Relaxed structures from a DFT study of the aqueous equilibrium [HfCl3(H2O)5]⁺ + Cl⁻ ⇌ [HfCl4(H2O)2] + 3 H2O

They can include metastable forms and fragments. Learned potentials proposed many of the starting structures.

A dissolved species (4 Cl, 4 H, 1 Hf and 2 O atoms, singlet), relaxed in B3LYP-D4 in a continuum of water:
11
pbc="F F F"
Hf 0.756 -0.155 0.148
Cl -0.308 -1.897 1.489
Cl 2.367 -1.585 -0.944
Cl 2.289 0.621 1.844
Cl 0.998 1.761 -1.346
O -0.879 1.112 1.035
O -0.794 -0.77 -1.363
H -1.238 -1.635 -1.371
H -0.936 2.078 0.939
H -0.866 -0.399 -2.259
H -1.389 0.869 1.827

A dissolved species (4 Cl, 6 H, 1 Hf and 3 O atoms, singlet), relaxed in B3LYP-D4 in a continuum of water:
14
pbc="F F F"
Hf -0.142 0.333 -0.678
Cl 0.711 0.087 -3.019
Cl 1.778 1.615 0.178
Cl -1.262 2.299 -1.74
Cl -2 -1.248 -0.974
O -1.415 1.346 0.915
O 1.276 -1.475 -0.735
O -0.018 -0.702 1.415
H -1.747 2.255 0.84
H 1.769 -1.798 0.038
H -0.279 -1.636 1.49
H 0.799 -0.607 1.934
H -1.314 1.119 1.854
H 1.843 -1.586 -1.517

A dissolved species (4 Cl, 8 H, 1 Hf and 4 O atoms, singlet), relaxed in B3LYP-D4 in a continuum of water:
17
pbc="F F F"
Hf -0.094 0.005 0.074
Cl -0.807 -1.711 1.782
Cl -1.834 1.82 0.307
Cl 1.7 1.663 -0.573
Cl 0.879 -1.751 -1.461
O -0.675 0.656 -2.136
O 0.271 1.09 2.107
O 1.891 -0.706 1.172
O -2.035 -1.025 -0.709
H 2.715 -0.519 0.692
H -2.192 -0.876 -1.657
H 0.147 2.053 2.128
H -0.883 1.597 -2.262
H -0.025 0.422 -2.819
H -2.127 -1.979 -0.55
H 1.922 -1.645 1.418
H 1.147 0.905 2.487

A dissolved species (4 Cl, 4 H, 1 Hf and 2 O atoms, singlet), relaxed in B3LYP-D4 in a continuum of water:
11
pbc="F F F"
Hf -0.303 0.721 -0.018
Cl -0.743 2.353 1.707
Cl -2.331 -0.599 0.318
Cl -1.146 2.094 -1.816
Cl 2.058 1.26 -0.336
O 0.524 -0.689 1.528
O 0.162 -0.922 -1.486
H 1.406 -0.6 1.928
H -0.023 -1.203 2.147
H -0.512 -1.513 -1.864
H 0.909 -0.903 -2.109

A dissolved species with 12 outer waters (4 Cl, 28 H, 1 Hf and 14 O atoms, singlet), relaxed in B3LYP-D4 in a continuum of water:
47
pbc="F F F"
Hf 0.067 2.136 -1.085
Cl 0.803 4.234 -0.078
Cl -1.895 1.88 0.432
Cl -1.339 3.217 -2.814
Cl 1.973 1.951 -2.629
O 1.233 1.094 0.4
O -0.504 0.185 -1.795
H 2.19 1.33 0.671
H 1.145 0.091 0.466
H -1.429 -0.224 -1.721
H -0.02 -0.297 -2.523
O -1.204 -1.871 3.693
H -1.449 -1.898 2.746
H -0.233 -1.736 3.684
O -2.86 -0.918 -1.691
H -3.084 -1.025 -2.657
H -3.524 -0.299 -1.346
O -1.876 0.767 4.193
H -2.599 1.008 3.594
H -1.73 -0.201 4.043
O 1.583 -1.117 3.374
H 1.265 -0.18 3.409
H 1.462 -1.365 2.432
O 3.624 1.646 1.161
H 3.889 0.956 1.826
H 4.266 1.572 0.438
O 0.642 1.471 3.298
H -0.295 1.32 3.568
H 0.628 1.519 2.325
O 0.673 -0.996 -3.857
H 0.556 -1.955 -3.951
H 1.626 -0.836 -3.953
O 4.189 -0.219 3.055
H 4.754 -0.944 2.747
H 3.307 -0.632 3.224
O -3.332 -1.001 -4.336
H -3.175 -1.853 -4.77
H -2.609 -0.406 -4.66
O 0.944 -1.496 0.693
H -0.044 -1.588 0.708
H 1.266 -2.062 -0.024
O -1.76 -1.406 0.935
H -1.829 -0.433 0.97
H -2.195 -1.632 0.091
O -1.27 0.664 -5.076
H -0.52 0.125 -4.746
H -1.308 1.423 -4.466

A dissolved species with 12 outer waters (4 Cl, 28 H, 1 Hf and 14 O atoms, singlet), relaxed in B3LYP-D4 in a continuum of water:
47
pbc="F F F"
Hf 0.656 1.941 -1.488
Cl 0.419 3.377 0.553
Cl -1.827 1.712 -1.597
Cl 0.67 3.838 -3.034
Cl 3.088 1.848 -1.199
O 0.569 0.194 -0.249
O 0.863 0.584 -3.125
H 1.338 -0.176 0.3
H -0.266 -0.218 0.128
H 0.188 0.445 -3.862
H 1.285 -0.341 -2.944
O 1.821 -1.745 -2.691
H 1.075 -2.2 -2.226
H 2.567 -1.737 -2.041
O -4.032 2.635 3.155
H -4.236 2.437 4.083
H -4.801 2.308 2.663
O -1.692 1.465 2.353
H -2.537 1.897 2.632
H -1.218 2.118 1.806
O 3.853 -1.764 -0.83
H 4.534 -1.118 -1.071
H 3.422 -1.39 -0.026
O 2.369 1.554 2.75
H 1.951 2.163 2.116
H 1.613 1.214 3.293
O -2.221 -1.271 -2.817
H -2.259 -0.43 -2.319
H -3.138 -1.586 -2.856
O 0.39 -2.033 2.655
H 0.264 -2.951 2.937
H -0.366 -1.817 2.063
O 0.237 0.426 4.076
H -0.5 0.817 3.554
H 0.309 -0.488 3.73
O -1.479 -0.848 1.002
H -2.268 -1.131 0.515
H -1.728 -0.03 1.508
O 2.415 -0.758 1.296
H 1.825 -1.339 1.833
H 2.549 0.058 1.843
O -0.381 -2.856 -1.459
H -1.082 -2.325 -1.904
H -0.385 -2.544 -0.541
O -0.905 -0.055 -4.94
H -1.444 0.668 -5.296
H -1.501 -0.548 -4.33

A dissolved species with 12 outer waters (4 Cl, 30 H, 1 Hf and 15 O atoms, singlet), relaxed in B3LYP-D4 in a continuum of water:
50
pbc="F F F"
Hf 0.741 0.236 -1.808
Cl 1.357 -0.826 -4.037
Cl 2.909 1.414 -1.471
Cl 0.013 2.044 -3.462
Cl -1.467 -0.923 -1.907
O -0.2 1.878 -0.614
O 1.934 -1.607 -1.388
O 0.568 -0.335 0.37
H -1.023 2.413 -0.871
H 2.565 -1.658 -0.588
H 0.361 -1.294 0.565
H 1.253 -0.053 1.044
H -0.31 1.636 0.319
H 2.39 -1.985 -2.157
O -2.387 -2.768 2.222
H -2.545 -1.838 1.94
H -2.315 -2.732 3.189
O -2.439 -0.193 1.153
H -2.314 -0.418 0.21
H -1.536 0.02 1.443
O 2.617 2.982 1.381
H 2.624 2.756 0.431
H 1.782 3.459 1.511
O -3.207 2.106 -3.477
H -2.274 1.88 -3.661
H -3.654 1.251 -3.38
O 3.128 -5.092 -0.871
H 2.836 -4.763 0.008
H 2.322 -5.438 -1.281
O 2.347 -3.996 1.577
H 2.376 -4.447 2.434
H 1.421 -3.67 1.458
O -3.852 2.193 1.005
H -3.734 2.685 1.831
H -3.368 1.343 1.139
O -2.4 3.191 -1.071
H -2.97 2.886 -0.317
H -2.816 2.828 -1.89
O -0.036 -2.893 0.882
H -0.874 -2.923 1.417
H -0.261 -3.305 0.033
O -1.899 5.907 -1.155
H -2.127 4.948 -1.127
H -2.755 6.361 -1.172
O 3.555 -1.726 0.637
H 3.241 -2.534 1.105
H 3.293 -0.978 1.215
O 2.423 0.374 2.131
H 2.183 0.253 3.062
H 2.521 1.35 1.991

A dissolved species with 12 outer waters (4 Cl, 30 H, 1 Hf and 15 O atoms, singlet), relaxed in B3LYP-D4 in a continuum of water:
50
pbc="F F F"
Hf -0.889 -0.95 -2.178
Cl -0.062 -0.245 -4.508
Cl -0.437 1.424 -1.334
Cl -3.051 -0.084 -3.267
Cl -1.382 -3.209 -3.025
O -2.495 -0.918 -0.632
O 1.293 -1.119 -2.13
O -0.248 -2.149 -0.411
H -3.281 -0.399 -0.867
H 1.795 -1.504 -1.356
H -0.844 -2.887 -0.077
H 0.142 -1.708 0.388
H -2.323 -0.816 0.364
H 1.95 -0.512 -2.588
O -2.059 -0.677 1.921
H -1.078 -0.693 2.017
H -2.376 0.181 2.308
O 2.938 -1.94 -0.197
H 3.48 -1.117 -0.195
H 2.446 -1.908 0.64
O 1.832 1.349 0.945
H 1.227 1.409 0.178
H 1.612 2.144 1.495
O -3.107 -3.107 2.562
H -2.796 -2.18 2.412
H -4.068 -3.076 2.438
O -2.971 1.692 2.862
H -2.69 1.891 3.769
H -2.481 2.332 2.293
O 1.585 2.5 -4.007
H 1.176 2.981 -3.271
H 0.949 1.782 -4.205
O 0.956 3.479 2.396
H 1.386 4.32 2.178
H 0.068 3.527 1.972
O 0.671 -0.926 1.819
H 1.161 -0.087 1.611
H 1.144 -1.359 2.546
O 4.086 0.579 -0.362
H 4.93 0.892 -0.006
H 3.377 0.997 0.187
O -1.723 -4.147 0.461
H -2.337 -4.425 -0.235
H -2.297 -3.831 1.207
O -1.519 3.286 1.142
H -1.343 2.735 0.355
H -1.947 4.087 0.801
O 3.216 0.459 -3.005
H 3.601 0.636 -2.118
H 2.783 1.294 -3.291

A dissolved species with 12 outer waters (4 Cl, 32 H, 1 Hf and 16 O atoms, singlet), relaxed in B3LYP-D4 in a continuum of water:
53
pbc="F F F"
Hf -0.432 -0.411 1.619
Cl -1.029 -2.356 3.153
Cl -2.591 0.941 1.828
Cl 0.987 1.785 1.435
Cl 1.16 -1.85 0.168
O -0.762 0.353 -0.471
O -0.555 0.558 3.766
O 1.46 -0.748 2.881
O -1.899 -1.748 0.532
H 2.325 -0.403 2.544
H -2.011 -1.819 -0.471
H -0.879 1.471 3.828
H -1.136 1.261 -0.638
H -0.113 0.205 -1.206
H -2.034 -2.628 0.914
H 1.663 -1.682 3.177
H 0.331 0.538 4.167
O 0.745 0.234 -2.719
H 1.625 0.628 -2.617
H 0.187 0.897 -3.195
O -4.265 1.57 -0.971
H -4.003 1.009 -1.737
H -3.949 1.091 -0.184
O 2.306 -3.165 3.649
H 1.786 -3.871 3.235
H 3.168 -3.15 3.161
O 3.973 -0.127 1.978
H 4.486 0.561 2.429
H 3.871 0.178 1.045
O -2.287 -2.096 -2.026
H -2.633 -1.285 -2.468
H -1.405 -2.259 -2.437
O -1.165 1.913 -3.66
H -1.334 2.418 -2.825
H -1.131 2.565 -4.376
O 3.23 0.548 -0.617
H 2.678 -0.258 -0.635
H 2.608 1.226 -0.298
O 0.31 -2.47 -2.96
H 0.521 -1.509 -3.014
H 0.642 -2.709 -2.077
O 4.679 -2.768 2.343
H 4.751 -3.199 1.477
H 4.507 -1.817 2.143
O -0.84 4.377 0.83
H -1.497 4.556 1.52
H -0.304 3.637 1.183
O -1.775 2.754 -1.18
H -2.732 2.55 -1.068
H -1.535 3.431 -0.504
O -3.284 0.203 -3.192
H -3.861 0.071 -3.958
H -2.56 0.801 -3.498

A dissolved species with 12 outer waters (4 Cl, 32 H, 1 Hf and 16 O atoms, singlet), relaxed in B3LYP-D4 in a continuum of water:
53
pbc="F F F"
Hf -1.156 1.398 -0.06
Cl -2.036 -0.605 1.338
Cl -3.21 2.886 0.368
Cl 0.556 3.324 -0.199
Cl 0.264 0.197 -1.954
O -1.601 2.486 -2.073
O -1.07 2.176 2.1
O 0.635 0.578 0.974
O -2.694 0.322 -1.269
H 1.569 0.8 0.726
H -2.603 0.203 -2.252
H -1.69 2.9 2.277
H -2.251 3.199 -1.961
H -0.852 2.861 -2.613
H -3.291 -0.408 -0.959
H 0.668 -0.263 1.504
H -0.184 2.443 2.492
O 3.313 1.369 3.247
H 3.104 0.522 3.708
H 3.389 1.129 2.298
O 0.93 -1.673 2.41
H 0.037 -1.941 2.68
H 1.214 -2.347 1.741
O 0.477 3.54 -3.409
H 0.938 2.89 -3.964
H 1.019 3.607 -2.602
O 3.036 -1.334 -1.067
H 2.658 -2.08 -0.549
H 2.253 -0.931 -1.488
O 1.197 3.066 3.144
H 1.457 3.66 2.422
H 1.952 2.42 3.212
O -2.788 -2.939 -2.775
H -2.862 -3.8 -3.213
H -2.011 -3.001 -2.168
O -0.737 -2.664 -0.937
H -0.376 -1.85 -1.35
H -1.247 -2.312 -0.182
O -2.489 -0.394 -3.856
H -1.538 -0.274 -4.013
H -2.582 -1.347 -3.624
O 3.259 0.875 0.492
H 3.33 0.05 -0.056
H 3.534 1.604 -0.085
O 2.688 -1.061 4.426
H 2.192 -0.976 5.254
H 2.024 -1.352 3.757
O 1.627 -3.289 0.347
H 0.773 -3.239 -0.149
H 1.845 -4.23 0.423
O -4.415 -1.722 -0.897
H -3.964 -2.292 -1.562
H -4.292 -2.179 -0.051

A dissolved species (3 Cl, 8 H, 1 Hf and 4 O atoms, charge +1, singlet), relaxed in B3LYP-D4 in a continuum of water:
16
pbc="F F F"
Hf -0.008 -0.394 0.172
Cl 2.432 -0.327 -0.031
Cl -2.416 0.035 0.299
Cl -0.069 -2.661 1.195
O -0.066 0.716 -1.807
O 0.154 -0.063 2.362
O 0.188 1.83 0.656
O -0.274 -1.813 -1.518
H 0.117 -0.735 3.062
H 0.515 0.494 -2.556
H 0.902 2.373 0.278
H -0.369 -2.772 -1.39
H 0.244 0.818 2.763
H -0.163 1.683 -1.808
H -0.592 2.405 0.732
H -0.594 -1.59 -2.409

A dissolved species (3 Cl, 10 H, 1 Hf and 5 O atoms, charge +1, singlet), relaxed in B3LYP-D4 in a continuum of water:
19
pbc="F F F"
Hf 0.11 -0.087 0.242
Cl -1.834 0.886 1.493
Cl 2.545 0.254 -0.295
Cl 0.441 -2.041 1.739
O -1.665 -1.521 -0.299
O -0.827 0.547 -1.693
O 0.685 -1.664 -1.344
O 1.035 0.877 2.142
O 0.305 2.224 -0.127
H -2.496 -1.12 -0.607
H 1.598 -1.991 -1.394
H 0.516 0.841 2.963
H -0.885 -0.05 -2.458
H -0.221 2.791 0.463
H -1.912 -2.174 0.377
H 1.944 0.626 2.378
H -0.64 1.444 -2.016
H 0.091 -2.426 -1.449
H 1.209 2.584 -0.116

A dissolved species (3 Cl, 8 H, 1 Hf and 4 O atoms, charge +1, singlet), relaxed in B3LYP-D4 in a continuum of water:
16
pbc="F F F"
Hf 0.009 -0.378 0.197
Cl 2.423 -0.21 -0.181
Cl -2.43 -0.181 0.256
Cl 0.131 -2.591 1.328
O -0.2 0.624 -1.845
O 0.149 0.062 2.372
O 0.085 1.859 0.56
O -0.133 -1.887 -1.426
H 0.197 -0.634 3.048
H 0.459 1.261 -2.171
H 0.783 2.285 1.087
H -0.121 -1.655 -2.37
H -0.095 0.897 2.809
H -1.065 0.922 -2.176
H -0.141 2.475 -0.158
H -0.051 -2.85 -1.329

A dissolved species (3 Cl, 8 H, 1 Hf and 4 O atoms, charge +1, singlet), relaxed in B3LYP-D4 in a continuum of water:
16
pbc="F F F"
Hf -0.013 -0.374 0.141
Cl 2.428 -0.283 -0.038
Cl -2.435 -0.01 0.257
Cl -0.123 -2.57 1.299
O -0.136 0.627 -1.885
O 0.148 0.101 2.308
O 0.193 1.892 0.367
O -0.097 -1.895 -1.482
H 0.148 -0.556 3.024
H -0.079 1.598 -1.874
H 0.983 2.276 0.787
H 0.186 -1.758 -2.403
H 0.217 0.987 2.7
H -0.788 0.386 -2.565
H -0.565 2.428 0.659
H -0.067 -2.849 -1.296

A dissolved species (3 Cl, 8 H, 1 Hf and 4 O atoms, charge +1, singlet), relaxed in B3LYP-D4 in a continuum of water:
16
pbc="F F F"
Hf 0.002 -0.38 0.199
Cl 2.414 -0.234 -0.206
Cl -2.437 -0.181 0.255
Cl 0.13 -2.593 1.328
O -0.242 0.628 -1.838
O 0.138 0.062 2.374
O 0.103 1.857 0.553
O -0.148 -1.886 -1.428
H 0.155 -0.643 3.043
H 0.507 1.08 -2.266
H 0.77 2.273 1.127
H -0.179 -1.642 -2.369
H -0.126 0.889 2.813
H -1.037 1.151 -2.043
H -0.039 2.463 -0.194
H -0.011 -2.844 -1.347

A dissolved species with 12 outer waters (3 Cl, 34 H, 1 Hf and 17 O atoms, charge +1, singlet), relaxed in B3LYP-D4 in a continuum of water:
55
pbc="F F F"
Hf 0.721 -0.542 1.267
Cl -1.432 0.065 2.547
Cl 3.114 0.214 0.638
Cl 0.903 -2.656 2.752
O -0.991 -1.93 0.457
O -0.035 0.325 -0.577
O 1.52 -2.032 -0.136
O 1.619 0.059 3.259
O 0.787 1.744 1.473
H -1.053 -2.003 -0.52
H 2.335 -1.955 -0.705
H 1.273 -0.291 4.131
H -0.317 -0.279 -1.317
H 0.013 2.363 1.664
H -1.875 -1.689 0.776
H 1.671 1.026 3.332
H 0.008 1.259 -0.935
H 1.089 -2.897 -0.399
H 1.406 2.218 0.898
O 3.482 -2.175 -1.921
H 2.941 -1.785 -2.648
H 4.236 -1.575 -1.817
O 2.508 1.374 -2.388
H 1.753 1.966 -2.193
H 2.758 1.018 -1.513
O -3.141 0.872 -0.141
H -2.736 0.758 0.74
H -2.411 0.669 -0.748
O -1.484 4.506 -0.508
H -1.449 5.455 -0.702
H -2.425 4.217 -0.662
O 0.757 -0.925 5.574
H 0.375 -1.775 5.299
H 0.014 -0.432 5.958
O -0.701 -1.514 -2.365
H 0.12 -1.407 -2.91
H -1.441 -1.299 -2.953
O -1.073 3.498 1.987
H -1.918 3.095 2.238
H -1.246 3.945 1.12
O 1.679 -0.936 -3.58
H 1.927 -0.038 -3.232
H 1.769 -0.884 -4.544
O -3.942 3.44 -0.7
H -4.355 3.415 -1.576
H -3.694 2.502 -0.502
O -0.627 -5.138 1.371
H -1.591 -5.041 1.416
H -0.276 -4.366 1.861
O 0.039 2.663 -1.785
H -0.456 3.395 -1.333
H -0.438 2.517 -2.618
O 0.489 -4.311 -0.995
H -0.197 -4.023 -1.617
H 0 -4.68 -0.218

A dissolved species with 12 outer waters (3 Cl, 34 H, 1 Hf and 17 O atoms, charge +1, singlet), relaxed in B3LYP-D4 in a continuum of water:
55
pbc="F F F"
Hf -0.48 0.662 1.29
Cl -2.62 1.021 2.685
Cl 1.989 1.366 0.961
Cl 0.421 -1.253 2.768
O -1.935 -1.057 0.866
O -1.569 1.226 -0.527
O 0.379 -0.613 -0.352
O 0.179 1.692 3.261
O -0.675 2.885 1.116
H -2.653 -1.105 1.516
H 1.196 -1.166 -0.235
H -0.539 1.718 3.914
H -2.081 0.569 -1.099
H -1.375 3.287 0.584
H -1.682 -1.995 0.636
H 0.995 1.379 3.744
H -1.1 1.847 -1.166
H -0.193 -1.131 -0.984
H -0.09 3.616 1.473
O -1.34 -3.57 0.139
H -0.468 -3.854 0.526
H -1.979 -4.268 0.348
O 1.108 -4.015 1.185
H 1.66 -3.54 0.521
H 0.979 -3.34 1.877
O 0.841 4.951 1.715
H 1.518 4.827 2.397
H 1.315 4.857 0.857
O 2.299 0.728 4.577
H 3.149 1.097 4.289
H 2.268 -0.162 4.186
O 1.735 -2.171 -3.181
H 1.735 -1.187 -3.237
H 2.164 -2.494 -3.987
O -2.868 -0.349 -2.16
H -2.188 -1.044 -2.302
H -3.588 -0.8 -1.66
O -0.839 -2.19 -2.145
H -0.007 -2.403 -2.62
H -1.01 -2.904 -1.49
O 1.727 4.06 -0.751
H 2.51 4.326 -1.258
H 1.965 3.206 -0.332
O 2.445 -2.324 -0.538
H 2.351 -2.38 -1.52
H 3.364 -2.067 -0.367
O 1.49 0.57 -2.737
H 1.22 0.321 -1.829
H 2.367 0.972 -2.636
O -0.272 2.747 -2.27
H 0.309 2.044 -2.634
H 0.353 3.323 -1.777
O -4.809 -1.583 -0.616
H -4.312 -2.091 0.045
H -5.361 -2.241 -1.067

A dissolved species with 12 outer waters (3 Cl, 32 H, 1 Hf and 16 O atoms, charge +1, singlet), relaxed in B3LYP-D4 in a continuum of water:
52
pbc="F F F"
Hf -0.368 -1.501 0.766
Cl 1.921 -2.248 0.136
Cl -2.549 -0.553 1.507
Cl -1.055 -3.859 1.469
O -0.314 -0.02 -0.813
O 0.185 -1.746 2.937
O 0.57 0.357 1.581
O -1.209 -2.392 -1.027
H -0.109 -2.577 3.345
H 0.445 0.605 -0.986
H 1.568 0.455 1.569
H -0.983 -2.087 -1.964
H 0.004 -1 3.595
H -0.998 0.168 -1.521
H 0.183 1.223 1.294
H -1.679 -3.269 -1.108
O -0.62 -1.602 -3.47
H 0.326 -1.329 -3.375
H -1.114 -0.758 -3.465
O -0.682 2.696 0.873
H -1.583 2.565 1.213
H -0.342 3.458 1.37
O -4.232 0.008 -1.293
H -4.915 0.669 -1.102
H -3.819 -0.18 -0.428
O 3.203 0.59 1.463
H 3.348 1.452 1.004
H 3.453 -0.086 0.812
O 1.527 1.652 -1.711
H 0.849 2.321 -1.951
H 2.169 2.114 -1.127
O 3.335 2.912 0.013
H 4.188 3.179 -0.366
H 2.994 3.708 0.453
O 2.01 -0.823 -2.974
H 2.147 -1.354 -2.17
H 1.907 0.091 -2.629
O -0.307 0.112 4.717
H 0.525 0.403 5.125
H -0.671 0.911 4.304
O -0.812 3.134 -1.899
H -0.846 3.1 -0.916
H -0.996 4.054 -2.142
O -2.462 -4.695 -1.466
H -3.35 -4.551 -1.831
H -2.611 -5.177 -0.637
O -1.998 0.745 -2.687
H -2.871 0.595 -2.25
H -1.753 1.684 -2.532
O 3.027 -1.171 3.74
H 3.209 -0.474 3.082
H 2.154 -1.508 3.472

A dissolved species with 12 outer waters (3 Cl, 32 H, 1 Hf and 16 O atoms, charge +1, singlet), relaxed in B3LYP-D4 in a continuum of water:
52
pbc="F F F"
Hf 0.928 -1.465 0.763
Cl 3.059 -0.42 0.009
Cl -1.333 -2.346 1.419
Cl 2.144 -3.581 1.51
O -0.043 -0.553 -1.001
O 1.386 -1.144 2.861
O 0.272 0.561 1.309
O 0.961 -2.854 -0.949
H 1.964 -1.717 3.439
H -0.008 0.406 -1.118
H 0.754 1.198 1.898
H 0.668 -2.717 -1.918
H 0.891 -0.514 3.481
H -0.844 -0.874 -1.542
H -0.504 1.053 0.913
H 1.337 -3.741 -0.847
O 1.437 2.381 2.912
H 2.406 2.391 2.957
H 1.18 3.295 2.711
O -0.628 2.726 -2.134
H 0.32 2.453 -2.177
H -0.635 3.684 -2.288
O 0.147 0.462 4.512
H -0.781 0.428 4.178
H 0.511 1.303 4.168
O -1.747 1.893 0.222
H -1.384 2.268 -0.622
H -2.045 2.652 0.746
O 0.871 -0.103 -4.33
H -0.032 0.283 -4.372
H 1.323 0.452 -3.658
O -2.37 0.127 3.409
H -2.603 0.87 2.83
H -2.133 -0.592 2.793
O -2.152 -1.135 -2.371
H -2.791 -0.856 -1.671
H -2.123 -0.384 -3.011
O 1.916 1.636 -2.344
H 2.642 2.221 -2.613
H 2.273 1.113 -1.6
O 2.872 -2.522 4.588
H 3.59 -1.975 4.947
H 3.321 -3.261 4.146
O -1.687 1.016 -4.008
H -2.273 1.43 -4.659
H -1.402 1.734 -3.391
O 0.18 -2.572 -3.39
H -0.771 -2.42 -3.245
H 0.503 -1.695 -3.733
O -3.512 -0.241 -0.148
H -3.109 -0.911 0.43
H -2.947 0.555 -0.012

A dissolved species (4 Cl, 6 H, 1 Hf and 3 O atoms, singlet), relaxed in B3LYP-D4 in a continuum of water:
14
pbc="F F F"
Hf 0.486 -0.306 0.507
Cl 1.601 -2.442 1.172
Cl -1.607 -0.755 1.715
Cl 1.799 0.503 2.477
Cl 2.16 0.375 -1.159
O -0.979 0.472 -1.138
O 0.02 1.923 0.801
O -0.159 -1.917 -0.975
H -1.91 0.634 -0.906
H -0.532 -1.662 -1.835
H 0.285 2.353 1.632
H 0.337 -2.745 -1.079
H -0.797 2.349 0.491
H -0.706 1.216 -1.703

A dissolved species (4 Cl, 6 H, 1 Hf and 3 O atoms, singlet), relaxed in B3LYP-D4 in a continuum of water:
14
pbc="F F F"
Hf -0.765 -0.076 -0.048
Cl 0.048 -2.351 -0.518
Cl -2.781 -0.802 1.239
Cl -0.941 2.31 0.515
Cl -2.473 -0.017 -1.875
O -0.124 -0.422 2.114
O 1.504 0.337 0.325
O 0.286 0.57 -1.98
H 1.239 0.478 -2.144
H 2.165 -0.27 -0.05
H -0.645 -0.96 2.731
H 1.846 1.236 0.179
H -0.176 0.475 -2.829
H 0.818 -0.507 2.339

A dissolved species with 12 outer waters (4 Cl, 28 H, 1 Hf and 14 O atoms, singlet), relaxed in B3LYP-D4 in a continuum of water:
47
pbc="F F F"
Hf 2.674 0.774 0.417
Cl 4.267 -0.401 1.851
Cl 3.38 -0.423 -1.619
Cl 1.501 1.886 2.272
Cl 4.115 2.7 -0.02
O 1.101 1.609 -0.864
O 1.241 -0.853 0.739
H 0.799 1.08 -1.67
H 0.254 -0.606 0.793
H 0.251 1.967 -0.452
H 1.259 -1.679 0.17
O 0.4 -4.565 1.532
H 0.531 -4.1 0.674
H -0.555 -4.72 1.59
O 0.181 0.278 -2.934
H -0.381 -0.446 -2.553
H 0.879 -0.167 -3.438
O 0.895 -3.026 -0.725
H 1.528 -3.267 -1.419
H 0.098 -2.666 -1.188
O 1.266 -2.482 3.148
H 1.378 -1.807 2.451
H 0.938 -3.268 2.648
O 1.467 3.971 -2.526
H 1.248 4.767 -2.018
H 1.506 3.256 -1.861
O -0.728 -1.505 4.71
H -0.941 -2.179 5.373
H 0.01 -1.895 4.17
O -1.249 -1.62 -1.637
H -2.103 -1.953 -1.951
H -1.423 -1.157 -0.776
O -0.715 2.783 -3.825
H -0.475 1.854 -3.618
H 0.034 3.299 -3.445
O -1.198 2.393 0.119
H -1.188 3.059 0.823
H -1.777 2.752 -0.611
O -1.287 -0.283 0.709
H -1.826 -0.537 1.506
H -1.381 0.689 0.581
O -2.614 3.308 -1.955
H -1.978 3.114 -2.695
H -3.406 2.786 -2.153
O -2.684 -1.082 2.871
H -3.279 -0.401 3.218
H -2.014 -1.233 3.588

A dissolved species with 12 outer waters (4 Cl, 28 H, 1 Hf and 14 O atoms, singlet), relaxed in B3LYP-D4 in a continuum of water:
47
pbc="F F F"
Hf 0.738 2.273 -1.841
Cl 2.99 1.991 -0.834
Cl 1.295 0.798 -3.73
Cl -0.116 3.51 0.139
Cl 1.33 4.34 -3.01
O -1.261 2.331 -2.64
O 0.065 0.509 -0.818
H -1.635 1.463 -3.017
H -0.626 0.48 -0.081
H -2.038 2.8 -2.185
H 0.384 -0.432 -0.96
O 0.898 -1.972 -0.902
H 1.166 -2.374 -1.742
H 1.732 -1.777 -0.396
O -3.95 1.153 -0.015
H -3.164 0.909 0.535
H -4.704 1.178 0.593
O 1.814 -0.642 2.943
H 1.251 -1.395 3.176
H 1.205 0.132 2.914
O 0.072 1.511 2.824
H -0.128 1.986 3.645
H 0.225 2.203 2.153
O -1.551 -2.347 0.318
H -0.652 -2.374 -0.083
H -1.69 -3.211 0.734
O -1.665 0.257 1.11
H -1.661 -0.728 1.106
H -1.168 0.57 1.898
O -3.381 -1.189 -1.5
H -2.756 -1.643 -0.893
H -3.703 -0.415 -0.988
O 5.304 -2.322 1.222
H 4.491 -1.858 0.9
H 5.438 -3.055 0.602
O 2.972 -1.054 0.539
H 2.542 -0.888 1.422
H 3.059 -0.17 0.135
O -2.208 0.095 -3.569
H -1.469 -0.44 -3.898
H -2.597 -0.428 -2.814
O 4.562 -3.156 3.761
H 3.843 -3.794 3.644
H 4.819 -2.899 2.843
O -3.343 3.365 -1.477
H -3.113 4.092 -0.878
H -3.615 2.616 -0.887

A dissolved species with 12 outer waters (4 Cl, 30 H, 1 Hf and 15 O atoms, singlet), relaxed in B3LYP-D4 in a continuum of water:
50
pbc="F F F"
Hf -1.484 -0.667 -1.667
Cl -0.295 -2.756 -2.312
Cl -3.579 -1.962 -1.062
Cl -2.436 1.553 -0.926
Cl -2.853 -0.488 -3.824
O -1.326 -1.222 0.463
O 0.398 0.091 -0.819
O -0.245 0.342 -3.257
H 0.746 0.457 -3.264
H 1.112 -0.464 -0.381
H -2.043 -1.561 1.059
H 0.776 1.004 -0.986
H -0.58 0.355 -4.167
H -0.605 -0.892 1.061
O 0.511 -0.458 2.313
H 0.288 -1.21 2.914
H 1.341 -0.685 1.852
O -3.11 0.76 3.315
H -3.906 1.211 2.994
H -2.36 1.22 2.868
O -0.518 -2.484 3.821
H -1.411 -2.394 3.413
H -0.229 -3.385 3.609
O 1.463 2.475 -1.231
H 1.513 2.867 -0.323
H 0.775 2.997 -1.712
O -2.883 -1.833 2.543
H -3.734 -2.295 2.555
H -3.063 -0.903 2.845
O -0.605 3.74 -2.539
H -1.29 3.125 -2.214
H -0.571 3.584 -3.496
O 0.963 -3.72 0.567
H 0.431 -3.576 -0.239
H 0.358 -3.504 1.295
O -0.891 1.864 1.977
H -1.269 1.774 1.081
H -0.357 1.044 2.105
O 1.306 3.468 1.311
H 2.029 3.209 1.902
H 0.527 2.946 1.618
O 2.313 -1.306 0.325
H 3 -1.292 -0.387
H 1.971 -2.229 0.379
O 3.977 -1.11 -1.824
H 3.479 -0.432 -2.339
H 4.845 -0.711 -1.655
O 2.41 0.773 -3.142
H 2.797 1.177 -3.934
H 2.318 1.502 -2.485
